Relaxed structures from a DFT study of the etch step *CuCl + *Cl → CuCl2(g) (the Cu is an adatom, and takes Cl from the terrace) on Cu(100) with 5.9 Cl per nm² on its terrace

They can include metastable forms and reference structures, such as a clean host or a free molecule. Learned potentials proposed many of the starting structures, and made any amorphous part.

A slab (Cl7Cu65), relaxed in r2SCAN+rVV10 with the first 32 atoms held:
72
Lattice="10.07 0 0 0 10.07 0 0 0 22.5" pbc="T T F"
Cu 1.259 1.259 6
Cu 3.776 1.259 6
Cu 6.294 1.259 6
Cu 8.811 1.259 6
Cu 1.259 3.776 6
Cu 3.776 3.776 6
Cu 6.294 3.776 6
Cu 8.811 3.776 6
Cu 1.259 6.294 6
Cu 3.776 6.294 6
Cu 6.294 6.294 6
Cu 8.811 6.294 6
Cu 1.259 8.811 6
Cu 3.776 8.811 6
Cu 6.294 8.811 6
Cu 8.811 8.811 6
Cu 0 0 7.78
Cu 2.518 0 7.78
Cu 5.035 0 7.78
Cu 7.552 0 7.78
Cu 0 2.518 7.78
Cu 2.518 2.518 7.78
Cu 5.035 2.518 7.78
Cu 7.552 2.518 7.78
Cu 0 5.035 7.78
Cu 2.518 5.035 7.78
Cu 5.035 5.035 7.78
Cu 7.552 5.035 7.78
Cu 0 7.552 7.78
Cu 2.518 7.552 7.78
Cu 5.035 7.552 7.78
Cu 7.552 7.552 7.78
Cu 6.304 1.248 9.603
Cu 1.255 1.252 9.573
Cu 3.784 1.254 9.564
Cu 8.823 1.261 9.567
Cu 1.243 3.785 9.564
Cu 3.775 3.778 9.611
Cu 6.299 3.769 9.564
Cu 8.818 3.789 9.575
Cu 1.245 6.307 9.576
Cu 3.767 6.31 9.564
Cu 6.301 6.297 9.573
Cu 8.806 6.293 9.586
Cu 1.26 8.816 9.586
Cu 3.763 8.805 9.575
Cu 6.291 8.8 9.567
Cu 8.828 8.794 9.565
Cu 5.065 0 11.341
Cu 7.543 0.009 11.314
Cu 2.519 2.547 11.315
Cu 7.552 2.487 11.341
Cu 5.006 5.034 11.315
Cu 0.005 0.005 11.372
Cu 2.524 0.017 11.367
Cu 0.003 2.521 11.364
Cu 5.082 2.47 11.37
Cu 2.522 5.032 11.359
Cu 7.536 5.027 11.367
Cu 10.058 5.038 11.375
Cu 5.031 7.549 11.364
Cu 7.547 7.546 11.372
Cu 2.514 7.566 11.375
Cu 10.06 7.563 11.378
Cl 1.346 1.34 13.033
Cl 8.723 3.682 13.012
Cu 3.802 3.751 12.954
Cl 6.215 6.209 13.033
Cl 1.255 6.297 13.042
Cl 3.87 8.899 13.012
Cl 8.683 8.942 13.023
Cl 5.247 2.306 13.73

A slab (Cl7Cu65), relaxed in r2SCAN+rVV10 with the first 32 atoms held:
72
Lattice="10.07 0 0 0 10.07 0 0 0 22.5" pbc="T T F"
Cu 1.259 1.259 6
Cu 3.776 1.259 6
Cu 6.294 1.259 6
Cu 8.811 1.259 6
Cu 1.259 3.776 6
Cu 3.776 3.776 6
Cu 6.294 3.776 6
Cu 8.811 3.776 6
Cu 1.259 6.294 6
Cu 3.776 6.294 6
Cu 6.294 6.294 6
Cu 8.811 6.294 6
Cu 1.259 8.811 6
Cu 3.776 8.811 6
Cu 6.294 8.811 6
Cu 8.811 8.811 6
Cu 0 0 7.78
Cu 2.518 0 7.78
Cu 5.035 0 7.78
Cu 7.552 0 7.78
Cu 0 2.518 7.78
Cu 2.518 2.518 7.78
Cu 5.035 2.518 7.78
Cu 7.552 2.518 7.78
Cu 0 5.035 7.78
Cu 2.518 5.035 7.78
Cu 5.035 5.035 7.78
Cu 7.552 5.035 7.78
Cu 0 7.552 7.78
Cu 2.518 7.552 7.78
Cu 5.035 7.552 7.78
Cu 7.552 7.552 7.78
Cu 6.304 1.249 9.603
Cu 1.255 1.252 9.573
Cu 3.783 1.254 9.564
Cu 8.822 1.261 9.567
Cu 1.243 3.785 9.564
Cu 3.775 3.777 9.61
Cu 6.299 3.769 9.564
Cu 8.818 3.789 9.575
Cu 1.245 6.307 9.575
Cu 3.768 6.31 9.564
Cu 6.301 6.298 9.573
Cu 8.806 6.293 9.586
Cu 1.26 8.816 9.586
Cu 3.763 8.805 9.575
Cu 6.292 8.8 9.567
Cu 8.828 8.794 9.565
Cu 5.065 0.001 11.341
Cu 7.543 0.01 11.314
Cu 2.518 2.546 11.315
Cu 7.551 2.487 11.341
Cu 5.006 5.034 11.315
Cu 0.006 0.005 11.372
Cu 2.524 0.016 11.367
Cu 0.002 2.521 11.364
Cu 5.081 2.472 11.372
Cu 2.521 5.031 11.356
Cu 7.536 5.028 11.367
Cu 10.058 5.038 11.375
Cu 7.548 7.547 11.372
Cu 2.515 7.564 11.375
Cu 5.032 7.55 11.364
Cu 10.061 7.562 11.377
Cl 1.342 1.339 13.033
Cl 8.721 3.683 13.012
Cu 3.799 3.753 12.953
Cl 6.213 6.21 13.033
Cl 1.252 6.3 13.043
Cl 3.87 8.901 13.012
Cl 8.679 8.943 13.023
Cl 5.243 2.309 13.729

A slab (Cl7Cu65), relaxed in r2SCAN+rVV10 with the first 32 atoms held:
72
Lattice="10.07 0 0 0 10.07 0 0 0 20" pbc="T T F"
Cu 1.259 1.259 6
Cu 3.776 1.259 6
Cu 6.294 1.259 6
Cu 8.811 1.259 6
Cu 1.259 3.776 6
Cu 3.776 3.776 6
Cu 6.294 3.776 6
Cu 8.811 3.776 6
Cu 1.259 6.294 6
Cu 3.776 6.294 6
Cu 6.294 6.294 6
Cu 8.811 6.294 6
Cu 1.259 8.811 6
Cu 3.776 8.811 6
Cu 6.294 8.811 6
Cu 8.811 8.811 6
Cu 0 0 7.78
Cu 2.518 0 7.78
Cu 5.035 0 7.78
Cu 7.552 0 7.78
Cu 0 2.518 7.78
Cu 2.518 2.518 7.78
Cu 5.035 2.518 7.78
Cu 7.552 2.518 7.78
Cu 0 5.035 7.78
Cu 2.518 5.035 7.78
Cu 5.035 5.035 7.78
Cu 7.552 5.035 7.78
Cu 0 7.552 7.78
Cu 2.518 7.552 7.78
Cu 5.035 7.552 7.78
Cu 7.552 7.552 7.78
Cu 6.305 1.247 9.602
Cu 1.255 1.254 9.571
Cu 3.784 1.253 9.563
Cu 8.822 1.26 9.567
Cu 1.243 3.787 9.565
Cu 3.776 3.777 9.61
Cu 6.3 3.769 9.564
Cu 8.819 3.789 9.575
Cu 1.244 6.308 9.577
Cu 3.767 6.31 9.564
Cu 6.301 6.298 9.573
Cu 8.807 6.292 9.588
Cu 1.26 8.817 9.586
Cu 3.762 8.804 9.575
Cu 6.29 8.801 9.566
Cu 8.826 8.794 9.564
Cu 5.064 0 11.339
Cu 7.543 0.009 11.318
Cu 2.52 2.547 11.316
Cu 7.552 2.487 11.339
Cu 5.008 5.034 11.314
Cu 0.007 0.004 11.369
Cu 2.523 0.021 11.368
Cu 0.005 2.517 11.365
Cu 5.081 2.471 11.371
Cu 2.523 5.031 11.357
Cu 7.537 5.028 11.367
Cu 10.061 5.037 11.379
Cu 5.03 7.549 11.366
Cu 7.542 7.548 11.37
Cu 2.512 7.565 11.377
Cu 10.058 7.564 11.376
Cl 1.34 1.343 13.041
Cl 8.719 3.687 13.009
Cu 3.803 3.752 12.952
Cl 6.212 6.216 13.032
Cl 1.249 6.297 13.045
Cl 3.862 8.901 13.007
Cl 8.683 8.935 13.02
Cl 5.242 2.308 13.73

A slab (Cl5Cu64), relaxed in r2SCAN+rVV10 with the first 32 atoms held:
69
Lattice="10.07 0 0 0 10.07 0 0 0 20" pbc="T T F"
Cu 1.259 1.259 6
Cu 3.776 1.259 6
Cu 6.294 1.259 6
Cu 8.811 1.259 6
Cu 1.259 3.776 6
Cu 3.776 3.776 6
Cu 6.294 3.776 6
Cu 8.811 3.776 6
Cu 1.259 6.294 6
Cu 3.776 6.294 6
Cu 6.294 6.294 6
Cu 8.811 6.294 6
Cu 1.259 8.811 6
Cu 3.776 8.811 6
Cu 6.294 8.811 6
Cu 8.811 8.811 6
Cu 0 0 7.78
Cu 2.518 0 7.78
Cu 5.035 0 7.78
Cu 7.552 0 7.78
Cu 0 2.518 7.78
Cu 2.518 2.518 7.78
Cu 5.035 2.518 7.78
Cu 7.552 2.518 7.78
Cu 0 5.035 7.78
Cu 2.518 5.035 7.78
Cu 5.035 5.035 7.78
Cu 7.552 5.035 7.78
Cu 0 7.552 7.78
Cu 2.518 7.552 7.78
Cu 5.035 7.552 7.78
Cu 7.552 7.552 7.78
Cu 3.765 1.247 9.563
Cu 6.319 1.234 9.597
Cu 1.256 1.256 9.588
Cu 8.833 1.264 9.583
Cu 1.247 3.766 9.563
Cu 3.777 3.776 9.582
Cu 6.306 3.787 9.564
Cu 8.812 3.776 9.57
Cu 1.234 6.319 9.597
Cu 3.787 6.306 9.564
Cu 6.296 6.296 9.588
Cu 8.789 6.288 9.583
Cu 1.264 8.834 9.583
Cu 3.776 8.811 9.571
Cu 6.288 8.789 9.583
Cu 8.811 8.811 9.554
Cu 5.065 0.021 11.344
Cu 7.543 0.009 11.338
Cu 5.059 2.494 11.264
Cu 7.532 2.487 11.345
Cu 0.021 5.065 11.345
Cu 2.495 5.059 11.265
Cu 0.008 7.543 11.338
Cu 2.487 7.532 11.345
Cu 0.008 0.009 11.374
Cu 2.533 0.019 11.377
Cu 0.019 2.533 11.378
Cu 2.585 2.585 11.357
Cu 4.969 4.968 11.356
Cu 7.535 5.019 11.377
Cu 5.019 7.534 11.377
Cu 7.543 7.544 11.375
Cl 1.399 1.399 13.033
Cl 8.811 3.775 13.016
Cl 6.156 6.155 13.033
Cl 3.773 8.809 13.014
Cl 8.813 8.811 13.012

A slab (Cl5Cu64), relaxed in r2SCAN+rVV10 with the first 32 atoms held:
69
Lattice="10.07 0 0 0 10.07 0 0 0 20" pbc="T T F"
Cu 1.259 1.259 6
Cu 3.776 1.259 6
Cu 6.294 1.259 6
Cu 8.811 1.259 6
Cu 1.259 3.776 6
Cu 3.776 3.776 6
Cu 6.294 3.776 6
Cu 8.811 3.776 6
Cu 1.259 6.294 6
Cu 3.776 6.294 6
Cu 6.294 6.294 6
Cu 8.811 6.294 6
Cu 1.259 8.811 6
Cu 3.776 8.811 6
Cu 6.294 8.811 6
Cu 8.811 8.811 6
Cu 0 0 7.78
Cu 2.518 0 7.78
Cu 5.035 0 7.78
Cu 7.552 0 7.78
Cu 0 2.518 7.78
Cu 2.518 2.518 7.78
Cu 5.035 2.518 7.78
Cu 7.552 2.518 7.78
Cu 0 5.035 7.78
Cu 2.518 5.035 7.78
Cu 5.035 5.035 7.78
Cu 7.552 5.035 7.78
Cu 0 7.552 7.78
Cu 2.518 7.552 7.78
Cu 5.035 7.552 7.78
Cu 7.552 7.552 7.78
Cu 6.294 8.811 9.517
Cu 1.259 1.284 9.557
Cu 3.781 1.254 9.583
Cu 6.294 1.275 9.599
Cu 8.806 1.254 9.583
Cu 1.259 3.776 9.606
Cu 3.751 3.776 9.557
Cu 6.294 3.776 9.566
Cu 8.837 3.777 9.557
Cu 1.259 6.268 9.557
Cu 3.782 6.299 9.583
Cu 6.294 6.278 9.6
Cu 8.806 6.299 9.583
Cu 1.259 8.811 9.566
Cu 3.761 8.812 9.599
Cu 8.827 8.811 9.6
Cu 5.022 0.013 11.333
Cu 7.565 0.013 11.334
Cu 5.051 2.495 11.333
Cu 7.535 2.494 11.334
Cu 5.052 5.058 11.334
Cu 7.537 5.057 11.334
Cu 5.021 7.54 11.334
Cu 7.565 7.539 11.335
Cu 2.54 7.568 11.334
Cu 10.047 7.569 11.335
Cu 2.541 10.052 11.334
Cu 10.047 10.054 11.334
Cu 2.521 2.513 11.379
Cu 10.065 2.515 11.379
Cu 2.523 5.038 11.378
Cu 10.067 5.04 11.379
Cl 1.26 1.076 13.024
Cl 3.96 3.777 13.025
Cl 8.626 3.775 13.025
Cl 1.259 6.48 13.025
Cl 6.292 8.81 12.992

A slab (Cl5Cu64), relaxed in r2SCAN+rVV10 with the first 32 atoms held:
69
Lattice="10.07 0 0 0 10.07 0 0 0 20" pbc="T T F"
Cu 1.259 1.259 6
Cu 3.776 1.259 6
Cu 6.294 1.259 6
Cu 8.811 1.259 6
Cu 1.259 3.776 6
Cu 3.776 3.776 6
Cu 6.294 3.776 6
Cu 8.811 3.776 6
Cu 1.259 6.294 6
Cu 3.776 6.294 6
Cu 6.294 6.294 6
Cu 8.811 6.294 6
Cu 1.259 8.811 6
Cu 3.776 8.811 6
Cu 6.294 8.811 6
Cu 8.811 8.811 6
Cu 0 0 7.78
Cu 2.518 0 7.78
Cu 5.035 0 7.78
Cu 7.552 0 7.78
Cu 0 2.518 7.78
Cu 2.518 2.518 7.78
Cu 5.035 2.518 7.78
Cu 7.552 2.518 7.78
Cu 0 5.035 7.78
Cu 2.518 5.035 7.78
Cu 5.035 5.035 7.78
Cu 7.552 5.035 7.78
Cu 0 7.552 7.78
Cu 2.518 7.552 7.78
Cu 5.035 7.552 7.78
Cu 7.552 7.552 7.78
Cu 3.763 8.798 9.55
Cu 1.258 1.261 9.627
Cu 3.776 1.258 9.562
Cu 6.294 1.257 9.616
Cu 8.813 1.259 9.563
Cu 1.259 3.786 9.583
Cu 3.764 3.788 9.551
Cu 6.295 3.777 9.562
Cu 8.825 3.788 9.551
Cu 1.259 6.295 9.586
Cu 3.768 6.292 9.583
Cu 6.294 6.294 9.627
Cu 8.822 6.294 9.584
Cu 1.26 8.803 9.583
Cu 6.293 8.81 9.562
Cu 8.823 8.799 9.551
Cu 0.016 0.013 11.343
Cu 2.503 0.013 11.343
Cu 5.051 0.015 11.325
Cu 7.535 0.016 11.327
Cu 0.016 2.505 11.346
Cu 2.504 2.503 11.344
Cu 5.052 2.5 11.328
Cu 7.535 2.502 11.326
Cu 5.051 5.049 11.343
Cu 7.541 5.049 11.341
Cu 5.048 7.536 11.344
Cu 7.538 7.536 11.343
Cu 2.529 5.025 11.375
Cu 10.062 5.028 11.374
Cu 2.525 7.561 11.376
Cu 10.06 7.564 11.374
Cl 8.7 3.645 13.02
Cl 3.895 3.653 13.023
Cl 1.256 6.288 13.037
Cl 3.895 8.926 13.023
Cl 8.689 8.929 13.023

A slab (Cl7Cu65), relaxed in r2SCAN+rVV10 with the first 32 atoms held:
72
Lattice="10.07 0 0 0 10.07 0 0 0 20" pbc="T T F"
Cu 1.259 1.259 6
Cu 3.776 1.259 6
Cu 6.294 1.259 6
Cu 8.811 1.259 6
Cu 1.259 3.776 6
Cu 3.776 3.776 6
Cu 6.294 3.776 6
Cu 8.811 3.776 6
Cu 1.259 6.294 6
Cu 3.776 6.294 6
Cu 6.294 6.294 6
Cu 8.811 6.294 6
Cu 1.259 8.811 6
Cu 3.776 8.811 6
Cu 6.294 8.811 6
Cu 8.811 8.811 6
Cu 0 0 7.78
Cu 2.518 0 7.78
Cu 5.035 0 7.78
Cu 7.552 0 7.78
Cu 0 2.518 7.78
Cu 2.518 2.518 7.78
Cu 5.035 2.518 7.78
Cu 7.552 2.518 7.78
Cu 0 5.035 7.78
Cu 2.518 5.035 7.78
Cu 5.035 5.035 7.78
Cu 7.552 5.035 7.78
Cu 0 7.552 7.78
Cu 2.518 7.552 7.78
Cu 5.035 7.552 7.78
Cu 7.552 7.552 7.78
Cu 1.259 8.811 9.544
Cu 8.825 1.245 9.611
Cu 1.271 1.263 9.576
Cu 3.776 1.258 9.575
Cu 6.302 1.26 9.571
Cu 1.259 3.777 9.561
Cu 3.778 3.784 9.571
Cu 6.294 3.776 9.606
Cu 8.81 3.769 9.571
Cu 1.246 6.29 9.577
Cu 3.762 6.308 9.611
Cu 6.286 6.292 9.57
Cu 8.812 6.294 9.575
Cu 3.78 8.824 9.577
Cu 6.294 8.812 9.561
Cu 8.807 8.799 9.576
Cu 0.002 -0.001 11.323
Cu 0.008 2.49 11.346
Cu 5.064 2.547 11.335
Cu 7.523 5.006 11.335
Cu 2.511 5.061 11.346
Cu 2.517 7.553 11.326
Cu 5.008 7.56 11.345
Cu 7.581 10.062 11.348
Cu 2.525 0.009 11.364
Cu 5.044 0.012 11.36
Cu 2.53 2.525 11.359
Cu 7.579 2.491 11.378
Cu 10.058 5.027 11.361
Cu 5.009 5.062 11.377
Cu 7.543 7.539 11.36
Cu 10.06 7.546 11.364
Cl 3.874 1.356 13.027
Cl 1.26 3.777 12.998
Cl 8.714 6.195 13.028
Cl 1.264 8.805 13.006
Cl 6.298 8.814 12.997
Cu 6.294 3.777 13.185
Cl 7.787 2.284 13.656
Cl 4.801 5.27 13.656

A slab (Cl7Cu65), relaxed in r2SCAN+rVV10 with the first 32 atoms held:
72
Lattice="10.07 0 0 0 10.07 0 0 0 20" pbc="T T F"
Cu 1.259 1.259 6
Cu 3.776 1.259 6
Cu 6.294 1.259 6
Cu 8.811 1.259 6
Cu 1.259 3.776 6
Cu 3.776 3.776 6
Cu 6.294 3.776 6
Cu 8.811 3.776 6
Cu 1.259 6.294 6
Cu 3.776 6.294 6
Cu 6.294 6.294 6
Cu 8.811 6.294 6
Cu 1.259 8.811 6
Cu 3.776 8.811 6
Cu 6.294 8.811 6
Cu 8.811 8.811 6
Cu 0 0 7.78
Cu 2.518 0 7.78
Cu 5.035 0 7.78
Cu 7.552 0 7.78
Cu 0 2.518 7.78
Cu 2.518 2.518 7.78
Cu 5.035 2.518 7.78
Cu 7.552 2.518 7.78
Cu 0 5.035 7.78
Cu 2.518 5.035 7.78
Cu 5.035 5.035 7.78
Cu 7.552 5.035 7.78
Cu 0 7.552 7.78
Cu 2.518 7.552 7.78
Cu 5.035 7.552 7.78
Cu 7.552 7.552 7.78
Cu 1.232 1.26 9.548
Cu 3.8 1.258 9.576
Cu 6.309 1.256 9.575
Cu 8.815 1.261 9.588
Cu 1.254 3.779 9.576
Cu 3.766 3.76 9.597
Cu 6.305 3.762 9.564
Cu 8.816 3.768 9.579
Cu 1.239 6.292 9.565
Cu 3.782 6.291 9.56
Cu 6.303 6.293 9.609
Cu 8.818 6.294 9.584
Cu 1.257 8.807 9.574
Cu 3.765 8.828 9.596
Cu 6.299 8.826 9.563
Cu 8.816 8.819 9.578
Cu 2.528 2.529 11.317
Cu 2.535 5.012 11.336
Cu 5.018 4.993 11.319
Cu 2.529 7.575 11.337
Cu 5.016 7.588 11.312
Cu 2.524 10.061 11.317
Cu 0.013 0.007 11.372
Cu 0.015 2.512 11.376
Cu 5.014 2.525 11.381
Cu 7.562 2.523 11.367
Cu 0.015 5.039 11.374
Cu 7.538 5.061 11.368
Cu 7.538 7.528 11.367
Cu 0.012 7.552 11.369
Cu 5.011 10.056 11.386
Cu 7.562 10.067 11.366
Cl 1.493 1.261 13.027
Cl 6.259 1.262 12.985
Cl 8.812 3.835 13.029
Cl 1.493 6.291 13.015
Cu 6.118 6.297 13.007
Cl 8.812 8.755 13.029
Cl 4.931 8.169 13.55
Cl 4.933 4.434 13.562

A slab (Cl7Cu65), relaxed in r2SCAN+rVV10 with the first 32 atoms held:
72
Lattice="10.07 0 0 0 10.07 0 0 0 20" pbc="T T F"
Cu 1.259 1.259 6
Cu 3.776 1.259 6
Cu 6.294 1.259 6
Cu 8.811 1.259 6
Cu 1.259 3.776 6
Cu 3.776 3.776 6
Cu 6.294 3.776 6
Cu 8.811 3.776 6
Cu 1.259 6.294 6
Cu 3.776 6.294 6
Cu 6.294 6.294 6
Cu 8.811 6.294 6
Cu 1.259 8.811 6
Cu 3.776 8.811 6
Cu 6.294 8.811 6
Cu 8.811 8.811 6
Cu 0 0 7.78
Cu 2.518 0 7.78
Cu 5.035 0 7.78
Cu 7.552 0 7.78
Cu 0 2.518 7.78
Cu 2.518 2.518 7.78
Cu 5.035 2.518 7.78
Cu 7.552 2.518 7.78
Cu 0 5.035 7.78
Cu 2.518 5.035 7.78
Cu 5.035 5.035 7.78
Cu 7.552 5.035 7.78
Cu 0 7.552 7.78
Cu 2.518 7.552 7.78
Cu 5.035 7.552 7.78
Cu 7.552 7.552 7.78
Cu 8.811 1.23 9.549
Cu 3.776 1.24 9.564
Cu 1.262 1.254 9.573
Cu 6.29 1.254 9.574
Cu 1.243 3.765 9.595
Cu 3.778 3.78 9.561
Cu 6.309 3.767 9.597
Cu 8.813 3.797 9.574
Cu 1.246 6.301 9.562
Cu 3.778 6.301 9.609
Cu 6.306 6.301 9.564
Cu 8.813 6.31 9.576
Cu 1.249 8.817 9.576
Cu 3.776 8.816 9.581
Cu 6.301 8.816 9.577
Cu 8.81 8.813 9.588
Cu 0.008 2.525 11.315
Cu 2.494 2.532 11.334
Cu 5.057 2.532 11.335
Cu 7.542 2.527 11.316
Cu 2.483 5.016 11.309
Cu 5.078 5.017 11.324
Cu 2.523 0.014 11.37
Cu 5.029 0.014 11.37
Cu 7.557 0.014 11.376
Cu 10.065 0.014 11.376
Cu 0.015 5.013 11.385
Cu 7.548 5.014 11.374
Cu 2.54 7.539 11.361
Cu 5.005 7.538 11.366
Cu 0.002 7.562 11.367
Cu 7.543 7.562 11.366
Cl 3.774 1.501 13.014
Cl 8.81 1.511 13.028
Cu 3.762 6.123 13.012
Cl 8.801 6.256 12.983
Cl 1.305 8.823 13.028
Cl 6.241 8.826 13.028
Cl 1.889 4.938 13.542
Cl 5.623 4.956 13.57
